Relaxed crystal structures

CaGa2Se4 (I-4), relaxed in r2SCAN+rVV10:
{"group": "I-4", "cell": {"a": 6.595, "c": 8.327}, "sites": [["Ca", "2a", 0, 0, 0], ["Ga", "2b", 0, 0, 0.5], ["Ga", "2c", 0, 0.5, 0.25], ["Se", "8g", 0.2222, 0.2077, 0.6568]]}

MgGaAlTe4 (I-4), relaxed in r2SCAN+rVV10:
{"group": "I-4", "cell": {"a": 6.178, "c": 11.733}, "sites": [["Mg", "2a", 0, 0, 0], ["Ga", "2b", 0, 0, 0.5], ["Al", "2c", 0, 0.5, 0.25], ["Te", "8g", 0.2282, 0.248, 0.6369]]}

MgInAlSe4 (I-4), relaxed in r2SCAN+rVV10:
{"group": "I-4", "cell": {"a": 5.88, "c": 10.892}, "sites": [["Mg", "2a", 0, 0, 0], ["In", "2b", 0, 0, 0.5], ["Al", "2c", 0, 0.5, 0.25], ["Se", "8g", 0.2516, 0.2515, 0.6409]]}

CaGaAlSe4 (I-4), relaxed in r2SCAN+rVV10:
{"group": "I-4", "cell": {"a": 6.595, "c": 8.281}, "sites": [["Ca", "2a", 0, 0, 0], ["Ga", "2b", 0, 0, 0.5], ["Al", "2c", 0, 0.5, 0.25], ["Se", "8g", 0.2241, 0.2057, 0.6577]]}

CaGaAlSe4 (I-4), relaxed in r2SCAN:
{"group": "I-4", "cell": {"a": 6.595, "c": 8.553}, "sites": [["Ca", "2a", 0, 0, 0], ["Ga", "2b", 0, 0, 0.5], ["Al", "2c", 0, 0.5, 0.25], ["Se", "8g", 0.2273, 0.2037, 0.6532]]}

MgGaAlS4 (I-4), relaxed in r2SCAN+rVV10:
{"group": "I-4", "cell": {"a": 5.487, "c": 10.134}, "sites": [["Mg", "2a", 0, 0, 0], ["Ga", "2b", 0, 0, 0.5], ["Al", "2c", 0, 0.5, 0.25], ["S", "8g", 0.2396, 0.2342, 0.6336]]}
